Relaxed structures from a DFT study of these cases:
- a Ga dangling bond (backed by three N) near the interface of SiO2 on the polar faces of GaN
- a Ga dangling bond (backed by three N) with added O near the interface of SiO2 on the polar faces of GaN

They can include metastable forms and reference structures, such as a clean host or a free molecule. Learned potentials proposed many of the starting structures, and made any amorphous part.

A periodic cell (Ga79H5N75O74Si33, net moment 1 μB), relaxed in r2SCAN:
266
Lattice="11.4786 0 0 -0.4415 11.4701 0 0.483 -0.349 25.1699" pbc="T T T"
N 2.328 8.863 0.42
N 8.485 7.216 0.505
N 4.623 11.13 0.589
N 9.41 4.195 0.687
N 6.28 4.895 0.729
N 3.251 5.749 0.705
N 0.144 6.494 0.706
N 5.439 8.031 0.674
N 1.918 0.475 0.831
N 1.04 3.482 0.835
N 10.738 9.578 0.817
N 7.752 10.372 0.838
N 10.345 1.199 0.893
N 7.231 1.938 0.883
N 4.144 2.735 0.951
Ga 10.282 7.75 1.248
Ga 4.099 9.364 1.204
Ga 3.748 0.895 1.337
Ga 8.046 5.444 1.259
Ga 1.907 7.079 1.251
Ga 7.228 8.565 1.319
Ga 1.058 10.104 1.309
Ga 6.787 0.128 1.376
Ga 9.011 2.444 1.428
Ga 2.795 4.009 1.421
Ga 11.152 4.752 1.351
Ga 5.03 6.218 1.354
Ga 0.594 1.717 1.486
Ga 5.915 3.2 1.508
Ga 9.486 10.903 1.491
N 8.1 5.506 3.248
N 1.929 7.064 3.232
N 10.285 7.79 3.238
N 4.123 9.33 3.207
N 6.788 0.132 3.337
N 3.711 0.897 3.314
N 11.181 4.735 3.307
N 5.028 6.271 3.294
N 7.228 8.55 3.272
N 1.053 10.084 3.272
N 0.618 1.689 3.405
N 8.993 2.448 3.379
N 5.912 3.201 3.421
N 2.806 3.991 3.354
N 9.455 10.858 3.415
Ga 3.253 5.793 3.919
Ga 0.154 6.534 3.893
Ga 8.544 7.271 3.932
Ga 5.45 8.065 3.907
Ga 2.38 8.831 3.923
Ga 10.777 9.552 3.95
Ga 4.579 11.09 3.948
Ga 1.944 0.39 3.956
Ga 10.328 1.182 4.025
Ga 7.235 1.91 4.001
Ga 4.127 2.685 3.974
Ga 1.036 3.485 3.979
Ga 9.414 4.248 3.96
Ga 6.356 5.009 3.963
Ga 7.674 10.328 3.968
N 1.928 0.392 5.91
N 7.231 1.917 5.938
N 4.136 2.686 5.918
N 1.047 3.472 5.907
N 9.419 4.245 5.912
N 6.354 5.01 5.911
N 3.275 5.794 5.861
N 0.166 6.528 5.865
N 8.55 7.281 5.899
N 5.47 8.065 5.879
N 2.384 8.842 5.889
N 10.786 9.563 5.908
N 7.681 10.333 5.926
N 4.585 11.094 5.913
N 10.336 1.172 5.972
Ga 3.685 0.892 6.537
Ga 5.913 3.22 6.527
Ga 2.817 4.008 6.484
Ga 11.2 4.735 6.526
Ga 5.035 6.285 6.54
Ga 1.938 7.048 6.493
Ga 10.316 7.791 6.544
Ga 6.794 0.134 6.561
Ga 0.642 1.693 6.576
Ga 8.993 2.454 6.552
Ga 8.105 5.51 6.59
Ga 7.233 8.554 6.561
Ga 4.151 9.316 6.563
Ga 1.053 10.097 6.581
Ga 9.459 10.833 6.556
N 2.851 4.038 8.391
N 1.954 7.052 8.428
N 6.796 0.137 8.52
N 3.668 0.891 8.491
N 0.661 1.707 8.535
N 8.984 2.447 8.486
N 5.919 3.225 8.474
N 11.205 4.706 8.464
N 5.061 6.289 8.505
N 10.315 7.785 8.504
N 7.245 8.559 8.527
N 4.163 9.313 8.541
N 9.479 10.824 8.512
N 8.095 5.498 8.558
N 1.052 10.111 8.567
Ga 4.126 2.713 8.981
Ga 0.198 6.49 9.038
Ga 10.345 1.186 9.064
Ga 7.22 1.942 9.124
Ga 9.45 4.215 9.147
Ga 3.284 5.803 9.099
Ga 2.366 8.802 9.136
Ga 4.571 11.133 9.12
Ga 1.111 3.513 9.211
Ga 6.317 4.982 9.214
Ga 8.554 7.281 9.196
Ga 5.507 8.036 9.196
Ga 10.783 9.538 9.207
Ga 7.709 10.344 9.159
Ga 1.925 0.427 9.262
N 10.273 1.157 10.947
N 4.028 2.73 10.878
N 0.242 6.448 10.917
N 3.267 5.767 11.049
N 7.142 1.946 11.075
N 9.404 4.182 11.095
N 2.396 8.776 11.091
N 7.731 10.348 11.111
N 4.53 11.154 11.103
N 6.242 4.947 11.232
N 8.528 7.26 11.172
N 5.499 8.038 11.219
N 10.806 9.462 11.243
Ga 2.609 3.965 11.259
N 1.92 0.409 11.35
Ga 4.149 9.337 11.474
Ga 6.797 0.152 11.695
Ga 8.938 2.391 11.679
Ga 5.735 3.12 11.698
Ga 10.367 7.577 11.693
Ga 9.515 10.852 11.674
Ga 3.741 1.059 11.764
Ga 11.092 4.824 11.789
Ga 8.041 5.439 11.761
Ga 1.924 6.968 11.785
Ga 4.938 6.248 11.948
Ga 7.277 8.597 11.887
Ga 1.114 9.996 11.911
Ga 0.367 1.4 12.012
N 0.588 3.272 12.512
O 1.872 3.528 12.948
O 10.582 6.138 13.117
O 4.861 2.068 13.173
O 10.866 0.196 13.273
H 1.744 6.886 13.293
O 6.609 -0.184 13.432
O 8.89 1.94 13.438
O 8.151 5.327 13.559
O 7.391 8.933 13.683
O 1.397 9.7 13.667
O 4.78 6.369 13.769
Si 9.741 0.892 14.309
Si 9.551 5.624 14.282
Si 7.014 10.336 14.414
Si 4.913 2.429 14.786
O 8.404 11.117 14.839
O 6.016 3.637 14.879
O 3.15 8.074 14.92
Si 2.336 9.471 14.942
O 3.47 10.648 14.931
O 10.086 4.283 14.99
Si 3.896 6.65 15.097
O 2.765 5.471 15.237
O 3.451 2.916 15.257
O 9.563 6.862 15.319
O 10.524 1.686 15.477
O 5.372 1.191 15.708
O 0.92 3.503 15.731
O 6.012 10.204 15.694
Si 10.832 3.216 15.948
Si 2.442 4.021 15.88
O 7.333 5.821 16.049
Si 4.665 11.073 15.952
Si 6.737 4.293 16.179
O 1.489 9.555 16.303
O 4.734 6.729 16.526
Si 8.455 6.947 16.476
O 7.858 3.263 16.709
O 8.105 8.521 16.69
O 10.445 9.857 16.843
O 5.596 4.413 17.328
O 10.292 3.347 17.489
O 2.655 4.132 17.46
Si 0.439 9.582 17.503
Si 8.968 9.65 17.492
O 4.165 10.802 17.464
O 8.065 10.977 17.687
Si 5.226 5.909 17.862
O 9.069 6.471 17.893
Si 8.764 3.19 18.063
O 0.476 8.155 18.289
O 0.849 10.786 18.528
O 6.554 6.427 18.69
O 8.518 1.812 18.853
Si 2.711 4.848 18.887
O 4.026 5.804 18.933
Si 4.823 -0.192 18.997
Si 7.958 0.306 19.002
O 9.339 9.197 19.01
O 6.367 0.253 19.131
O 8.293 4.354 19.099
Si 8.084 5.964 19.081
O 1.411 5.777 19.151
O 3.941 1.146 19.251
Si 0.954 7.274 19.566
O 2.837 3.628 19.92
O 3.973 10.033 19.976
Si 1.15 -0.163 20.067
O 2.242 8.003 20.215
O 1.623 1.366 20.314
Si 3.094 2.082 20.277
O 8.095 11.061 20.346
Si 9.39 10.1 20.363
O 8.556 6.612 20.476
O 10.645 11.107 20.489
O 11.2 7.111 20.626
Si 2.834 9.339 20.913
O 1.622 10.404 21.041
Si 9.749 7.353 21.29
O 9.458 8.939 21.472
O 3.968 2.193 21.633
O 5.363 0.04 22.311
O 3.249 8.907 22.43
Si 4.85 1.485 22.773
O 9.675 6.751 22.817
O 5.745 8.968 23.388
O 6.073 2.244 23.532
O 4.945 4.475 23.492
O 11.09 4.593 23.524
O 2.353 5.054 23.548
O 1.133 7.658 23.502
O 9.808 2.229 23.605
O 8.392 4.414 23.617
O 6.997 6.566 23.645
O 1.147 1.191 23.713
O 7.817 -0.244 23.788
O 4.303 6.918 23.789
O 8.336 8.639 23.831
Si 2.313 8.703 23.76
Ga 5.627 10.711 23.758
O 9.94 10.651 23.809
O 3.723 1.054 23.928
Ga 6.631 4.007 23.946
Ga 0.784 5.905 23.914
Si 8.55 7.053 23.939
O 1.686 10.209 23.852
Si 9.821 3.769 24.032
Ga 10.884 0.893 24.089
Si 3.804 5.39 24.077
Si 5.761 7.57 24.073
Si 2.343 0.288 24.241
Si 8.474 10.174 24.236
H 7.691 1.554 25.026
H 1.532 3.081 24.981
H 11.164 9.349 24.97
H 4.704 2.406 25.105

A periodic cell (Ga79H5N75O74Si33, charge +1), relaxed in HSE06:
266
Lattice="11.4786 0 0 -0.4415 11.4701 0 0.483 -0.349 25.1699" pbc="T T T"
N 2.322 8.857 0.447
N 8.477 7.214 0.513
N 4.61 11.126 0.614
N 9.402 4.193 0.713
N 3.241 5.742 0.729
N 0.138 6.488 0.731
N 5.428 8.022 0.698
N 6.266 4.89 0.755
N 10.729 9.572 0.834
N 1.91 0.469 0.858
N 10.332 1.197 0.918
N 7.216 1.935 0.909
N 1.03 3.477 0.864
N 7.738 10.361 0.858
N 4.128 2.73 0.977
Ga 4.09 9.359 1.217
Ga 8.032 5.443 1.261
Ga 1.9 7.073 1.268
Ga 10.273 7.744 1.253
Ga 7.217 8.555 1.323
Ga 1.049 10.097 1.316
Ga 6.775 0.122 1.384
Ga 3.737 0.892 1.356
Ga 8.997 2.442 1.438
Ga 2.783 4.005 1.443
Ga 11.143 4.748 1.368
Ga 5.016 6.212 1.371
Ga 0.583 1.711 1.502
Ga 5.898 3.195 1.527
Ga 9.474 10.897 1.494
N 10.272 7.781 3.249
N 4.109 9.325 3.224
N 6.771 0.126 3.349
N 3.697 0.897 3.342
N 11.169 4.729 3.332
N 8.082 5.502 3.259
N 5.005 6.264 3.318
N 1.917 7.054 3.259
N 7.21 8.541 3.281
N 1.041 10.076 3.285
N 0.604 1.686 3.428
N 8.974 2.445 3.396
N 5.888 3.197 3.445
N 2.786 3.985 3.383
N 9.439 10.851 3.422
Ga 3.236 5.78 3.945
Ga 0.139 6.529 3.9
Ga 8.528 7.267 3.93
Ga 5.434 8.059 3.912
Ga 2.368 8.823 3.927
Ga 10.763 9.545 3.942
Ga 1.93 0.381 3.96
Ga 10.309 1.174 4.018
Ga 7.213 1.904 4
Ga 4.104 2.685 3.998
Ga 1.02 3.48 3.999
Ga 9.396 4.247 3.959
Ga 6.338 5.006 3.967
Ga 7.656 10.32 3.961
Ga 4.564 11.084 3.953
N 1.914 0.382 5.923
N 7.202 1.914 5.941
N 1.023 3.464 5.947
N 9.398 4.246 5.92
N 6.332 5.008 5.919
N 3.251 5.769 5.904
N 0.148 6.521 5.886
N 8.531 7.279 5.899
N 5.447 8.056 5.892
N 2.37 8.831 5.898
N 10.771 9.554 5.903
N 7.657 10.324 5.922
N 4.566 11.09 5.924
N 10.312 1.162 5.973
N 4.102 2.695 5.962
Ga 3.671 0.887 6.541
Ga 8.966 2.45 6.526
Ga 5.895 3.22 6.527
Ga 2.781 4 6.537
Ga 11.169 4.735 6.525
Ga 5.016 6.279 6.548
Ga 1.922 7.044 6.497
Ga 10.293 7.79 6.534
Ga 9.436 10.815 6.531
Ga 6.777 0.127 6.552
Ga 0.616 1.667 6.556
Ga 8.079 5.514 6.578
Ga 7.212 8.548 6.553
Ga 4.133 9.312 6.563
Ga 1.035 10.082 6.57
N 1.942 7.047 8.438
N 6.783 0.132 8.515
N 3.659 0.894 8.502
N 0.632 1.668 8.542
N 8.954 2.446 8.458
N 5.891 3.229 8.48
N 2.765 4.016 8.519
N 11.172 4.703 8.497
N 8.062 5.508 8.547
N 5.027 6.277 8.52
N 10.291 7.786 8.497
N 7.223 8.552 8.523
N 4.146 9.311 8.549
N 9.457 10.799 8.485
N 1.036 10.095 8.557
Ga 10.286 1.156 9.01
Ga 4.113 2.706 8.996
Ga 0.179 6.514 9.02
Ga 7.199 1.937 9.103
Ga 1.018 3.453 9.104
Ga 9.386 4.212 9.119
Ga 3.257 5.81 9.124
Ga 2.351 8.8 9.137
Ga 7.693 10.334 9.145
Ga 4.567 11.128 9.114
Ga 1.928 0.392 9.243
Ga 6.298 4.984 9.216
Ga 8.534 7.283 9.189
Ga 5.491 8.034 9.187
Ga 10.767 9.537 9.197
N 10.227 1.137 10.88
N 4.082 2.724 10.892
N 0.238 6.488 10.891
N 7.162 1.933 11.053
N 9.343 4.196 11.053
N 3.294 5.834 11.081
N 2.389 8.786 11.091
N 7.739 10.351 11.096
N 4.538 11.155 11.101
N 6.229 4.953 11.239
N 8.522 7.271 11.169
N 5.509 8.069 11.212
N 10.804 9.475 11.243
N 1.943 0.401 11.3
N 0.738 3.337 11.501
Ga 4.139 9.345 11.462
Ga 8.95 2.395 11.644
Ga 3.04 4.083 11.592
Ga 6.811 0.145 11.677
Ga 5.815 3.099 11.714
Ga 11.036 4.862 11.668
Ga 10.358 7.596 11.675
Ga 9.52 10.868 11.66
Ga 3.752 1.044 11.754
Ga 0.382 1.442 11.804
Ga 8.03 5.453 11.758
Ga 1.894 7.004 11.801
Ga 7.288 8.623 11.882
Ga 1.11 10.015 11.919
Ga 5.002 6.323 11.962
O 1.692 3.534 12.632
O 10.591 6.077 13.076
O 10.947 0.309 13.191
O 4.859 2.108 13.172
H 1.7 6.896 13.309
O 6.646 -0.107 13.424
O 8.96 2 13.408
O 8.162 5.317 13.547
O 7.361 8.976 13.668
O 1.445 9.736 13.664
O 4.775 6.335 13.768
Si 9.812 0.938 14.257
Si 9.565 5.595 14.266
Si 7.047 10.397 14.392
O 8.482 11.135 14.731
Si 4.911 2.458 14.793
O 6.028 3.643 14.886
O 3.182 8.082 14.876
Si 2.367 9.478 14.945
O 10.102 4.263 14.973
O 3.51 10.641 14.951
Si 3.906 6.657 15.101
O 3.435 2.975 15.188
O 2.754 5.498 15.23
O 9.582 6.841 15.289
O 10.57 1.693 15.459
O 5.329 1.222 15.722
O 0.933 3.53 15.731
O 6.072 10.293 15.69
Si 2.444 4.053 15.89
Si 10.851 3.218 15.951
O 7.353 5.823 16.035
Si 4.69 11.097 15.971
Si 6.756 4.3 16.183
O 1.519 9.521 16.3
O 4.742 6.731 16.521
Si 8.486 6.937 16.461
O 7.873 3.27 16.709
O 8.152 8.511 16.68
O 10.485 9.831 16.846
O 5.612 4.425 17.321
O 10.304 3.339 17.483
O 2.682 4.149 17.457
Si 0.475 9.556 17.507
Si 9.011 9.633 17.496
O 4.208 10.802 17.478
O 8.117 10.966 17.683
Si 5.247 5.917 17.86
O 9.091 6.449 17.875
Si 8.778 3.186 18.062
O 0.513 8.134 18.296
O 0.886 10.765 18.521
O 6.581 6.429 18.674
O 8.532 1.805 18.838
Si 2.744 4.847 18.898
O 4.052 5.81 18.931
Si 4.868 -0.215 19.019
Si 8 0.291 18.997
O 9.374 9.185 19.012
O 6.414 0.214 19.138
O 8.311 4.349 19.095
Si 8.107 5.958 19.068
O 1.443 5.764 19.178
O 3.998 1.125 19.286
Si 0.977 7.26 19.583
O 2.89 3.612 19.904
O 4.011 10.005 19.988
Si 1.188 -0.172 20.054
O 2.256 7.998 20.234
O 1.653 1.361 20.282
Si 3.126 2.068 20.279
O 8.147 11.063 20.34
Si 9.429 10.089 20.361
O 8.578 6.61 20.458
O 10.691 11.085 20.484
O 11.216 7.099 20.635
Si 2.859 9.33 20.924
O 1.668 10.414 21.035
Si 9.76 7.346 21.288
O 9.479 8.932 21.471
O 3.957 2.19 21.659
O 5.359 0.05 22.341
O 3.248 8.9 22.448
Si 4.838 1.489 22.799
O 9.656 6.748 22.815
O 5.733 8.966 23.427
O 4.948 4.498 23.509
O 1.141 7.649 23.535
O 9.804 2.236 23.634
O 6.048 2.255 23.566
O 11.078 4.602 23.556
O 2.352 5.043 23.577
O 8.385 4.421 23.657
O 6.985 6.568 23.665
O 7.805 -0.246 23.829
O 1.139 1.179 23.752
O 4.285 6.924 23.825
O 8.327 8.637 23.843
Si 2.319 8.694 23.779
Ga 5.619 10.71 23.776
O 9.925 10.651 23.849
Ga 0.789 5.898 23.934
Si 8.539 7.051 23.941
O 1.696 10.201 23.88
O 3.715 1.051 23.956
Ga 6.623 4.009 23.963
Ga 10.873 0.892 24.106
Si 9.814 3.774 24.056
Si 3.799 5.391 24.099
Si 5.751 7.564 24.097
Si 2.339 0.28 24.266
Si 8.46 10.167 24.258
H 1.524 3.074 25.012
H 11.156 9.344 24.989
H 7.673 1.552 25.054
H 4.688 2.397 25.132

A periodic cell (Ga79H5N75O74Si33, net moment 1 μB), relaxed in HSE06:
266
Lattice="11.4786 0 0 -0.4415 11.4701 0 0.483 -0.349 25.1699" pbc="T T T"
N 2.318 8.863 0.447
N 8.471 7.221 0.517
N 4.608 11.131 0.617
N 9.396 4.199 0.711
N 3.239 5.747 0.727
N 0.132 6.494 0.732
N 5.425 8.028 0.701
N 6.262 4.895 0.752
N 10.725 9.579 0.833
N 1.906 0.474 0.858
N 10.327 1.203 0.915
N 7.212 1.939 0.907
N 1.025 3.483 0.861
N 7.733 10.368 0.857
N 4.128 2.735 0.975
Ga 4.088 9.365 1.227
Ga 8.027 5.449 1.27
Ga 1.896 7.077 1.271
Ga 10.268 7.752 1.262
Ga 7.212 8.563 1.335
Ga 1.044 10.102 1.323
Ga 6.773 0.128 1.397
Ga 3.735 0.897 1.361
Ga 8.991 2.447 1.442
Ga 2.781 4.008 1.442
Ga 11.137 4.753 1.373
Ga 5.014 6.218 1.377
Ga 0.578 1.717 1.504
Ga 5.897 3.201 1.533
Ga 9.469 10.903 1.498
N 4.11 9.329 3.228
N 3.699 0.901 3.337
N 11.163 4.737 3.33
N 8.075 5.509 3.261
N 5.006 6.27 3.317
N 1.917 7.06 3.252
N 10.267 7.791 3.25
N 7.208 8.55 3.288
N 1.039 10.079 3.285
N 6.773 0.133 3.356
N 0.601 1.69 3.424
N 8.97 2.45 3.392
N 5.891 3.204 3.446
N 2.787 3.99 3.376
N 9.435 10.858 3.42
Ga 3.236 5.787 3.946
Ga 0.139 6.54 3.902
Ga 8.524 7.273 3.942
Ga 5.433 8.062 3.93
Ga 2.368 8.827 3.935
Ga 1.931 0.386 3.961
Ga 10.305 1.181 4.023
Ga 7.214 1.912 4.018
Ga 4.107 2.689 4
Ga 1.018 3.486 3.998
Ga 9.388 4.25 3.966
Ga 6.333 5.011 3.986
Ga 10.758 9.556 3.953
Ga 7.658 10.327 3.981
Ga 4.566 11.089 3.964
N 1.922 0.383 5.911
N 4.111 2.697 5.948
N 1.021 3.473 5.931
N 9.385 4.248 5.916
N 6.325 5.013 5.935
N 3.254 5.778 5.891
N 0.15 6.541 5.873
N 8.526 7.284 5.904
N 5.45 8.056 5.905
N 2.375 8.832 5.897
N 10.765 9.572 5.906
N 7.664 10.331 5.938
N 4.574 11.093 5.926
N 10.308 1.17 5.965
N 7.208 1.922 5.955
Ga 3.677 0.895 6.544
Ga 0.616 1.668 6.547
Ga 2.789 4.005 6.528
Ga 11.16 4.752 6.504
Ga 1.93 7.043 6.509
Ga 10.289 7.805 6.536
Ga 6.783 0.134 6.574
Ga 8.974 2.452 6.558
Ga 5.893 3.222 6.554
Ga 8.075 5.518 6.596
Ga 5.005 6.281 6.58
Ga 7.213 8.557 6.578
Ga 4.137 9.317 6.576
Ga 1.039 10.084 6.571
Ga 9.44 10.838 6.567
N 11.148 4.743 8.443
N 1.958 7.038 8.444
N 6.796 0.141 8.528
N 3.675 0.899 8.491
N 0.644 1.663 8.495
N 8.973 2.443 8.492
N 5.89 3.228 8.503
N 2.774 4.016 8.468
N 10.28 7.811 8.486
N 7.224 8.566 8.544
N 1.044 10.086 8.54
N 9.468 10.839 8.522
N 8.056 5.514 8.561
N 5.007 6.275 8.554
N 4.155 9.316 8.55
Ga 4.096 2.717 9.027
Ga 1.002 3.477 9.041
Ga 0.175 6.539 8.996
Ga 10.336 1.187 9.093
Ga 7.208 1.943 9.141
Ga 9.395 4.221 9.133
Ga 2.361 8.796 9.141
Ga 4.577 11.135 9.123
Ga 1.94 0.388 9.216
Ga 6.292 4.987 9.242
Ga 3.238 5.766 9.19
Ga 8.535 7.291 9.203
Ga 5.488 8.033 9.213
Ga 10.772 9.554 9.209
Ga 7.708 10.351 9.184
N 4.034 2.748 10.919
N 0.228 6.565 10.863
N 10.377 1.225 10.993
N 0.876 3.557 10.995
N 7.176 1.954 11.088
N 9.367 4.208 11.071
N 2.408 8.784 11.089
N 7.781 10.387 11.127
N 4.563 11.158 11.097
N 1.975 0.379 11.235
N 3.233 5.715 11.165
N 8.524 7.279 11.184
N 5.502 8.049 11.234
N 10.813 9.496 11.221
N 6.235 4.958 11.255
Ga 4.155 9.353 11.47
Ga 2.681 3.916 11.601
Ga 11.094 4.895 11.572
Ga 6.828 0.161 11.713
Ga 3.759 1.044 11.74
Ga 8.984 2.406 11.705
Ga 5.766 3.114 11.711
Ga 10.358 7.635 11.663
Ga 9.584 10.923 11.732
Ga 0.623 1.685 11.76
Ga 8.038 5.455 11.772
Ga 1.897 7.005 11.795
Ga 7.291 8.639 11.896
Ga 1.109 10.03 11.892
Ga 4.942 6.266 11.976
O 1.763 2.79 12.916
O 10.641 6.026 13.064
O 4.884 2.065 13.179
O 10.807 0.086 13.319
H 1.671 6.914 13.303
O 8.908 1.916 13.445
O 6.133 11.255 13.432
O 8.199 5.277 13.556
O 1.436 9.695 13.636
O 7.393 8.946 13.692
O 4.773 6.365 13.794
Si 9.617 5.545 14.248
Si 9.745 0.841 14.313
Si 6.992 10.336 14.433
Si 4.923 2.408 14.792
O 6.025 3.609 14.897
O 3.123 8.046 14.942
Si 2.32 9.451 14.941
O 8.331 11.149 14.905
O 10.139 4.214 14.973
O 3.45 10.624 14.968
Si 3.878 6.629 15.114
O 3.456 2.913 15.238
O 2.75 5.436 15.208
O 9.605 6.785 15.29
O 10.544 1.635 15.479
O 5.35 1.167 15.719
O 5.979 10.174 15.7
O 0.945 3.457 15.78
Si 2.453 3.999 15.898
Si 10.854 3.151 15.955
O 7.34 5.798 16.035
Si 4.647 11.051 15.974
Si 6.752 4.273 16.186
O 1.451 9.521 16.285
Si 8.492 6.896 16.443
O 4.706 6.686 16.546
O 7.874 3.248 16.713
O 8.145 8.469 16.664
O 10.437 9.844 16.87
O 5.618 4.392 17.337
O 10.303 3.296 17.49
O 2.702 4.146 17.463
Si 0.433 9.563 17.507
Si 8.959 9.609 17.495
O 4.166 10.793 17.492
O 8.035 10.917 17.705
Si 5.239 5.88 17.874
O 9.085 6.418 17.869
Si 8.777 3.153 18.063
O 0.483 8.145 18.309
O 0.863 10.769 18.52
O 6.575 6.399 18.684
O 8.517 1.773 18.841
Si 2.732 4.836 18.903
Si 4.826 -0.211 19.024
Si 7.955 0.271 19.01
O 4.059 5.771 18.968
O 9.32 9.154 19.013
O 8.314 4.319 19.1
Si 8.104 5.928 19.064
O 6.367 0.228 19.164
O 1.433 5.768 19.157
O 3.949 1.127 19.284
Si 0.962 7.257 19.578
O 2.825 3.602 19.919
O 3.974 10.015 20.002
Si 1.151 -0.188 20.056
O 2.247 7.982 20.233
O 1.619 1.339 20.314
Si 3.085 2.062 20.29
Si 9.389 10.067 20.355
O 8.103 11.037 20.352
O 8.578 6.58 20.455
O 10.647 11.07 20.465
O 11.21 7.085 20.64
Si 2.828 9.321 20.928
O 1.614 10.38 21.036
Si 9.75 7.328 21.286
O 9.463 8.913 21.468
O 3.94 2.187 21.656
O 5.348 0.051 22.348
O 3.231 8.897 22.448
Si 4.827 1.491 22.798
O 9.646 6.745 22.819
O 5.726 8.972 23.428
O 4.942 4.505 23.505
O 1.129 7.657 23.541
O 9.804 2.242 23.629
O 6.039 2.261 23.556
O 11.072 4.607 23.555
O 2.348 5.055 23.574
O 8.377 4.418 23.651
O 6.981 6.575 23.668
O 7.799 -0.241 23.824
O 1.133 1.183 23.751
O 4.284 6.929 23.825
O 8.324 8.644 23.842
Si 2.309 8.699 23.786
Ga 5.612 10.716 23.787
O 9.918 10.657 23.843
Ga 0.782 5.904 23.94
Si 8.534 7.059 23.947
O 1.692 10.209 23.878
O 3.707 1.06 23.957
Ga 6.616 4.014 23.966
Ga 10.867 0.897 24.11
Si 9.808 3.779 24.057
Si 3.795 5.398 24.101
Si 5.747 7.572 24.102
Si 2.333 0.286 24.271
Si 8.454 10.174 24.259
H 1.517 3.081 25.01
H 11.152 9.349 24.988
H 7.667 1.553 25.053
H 4.69 2.4 25.13
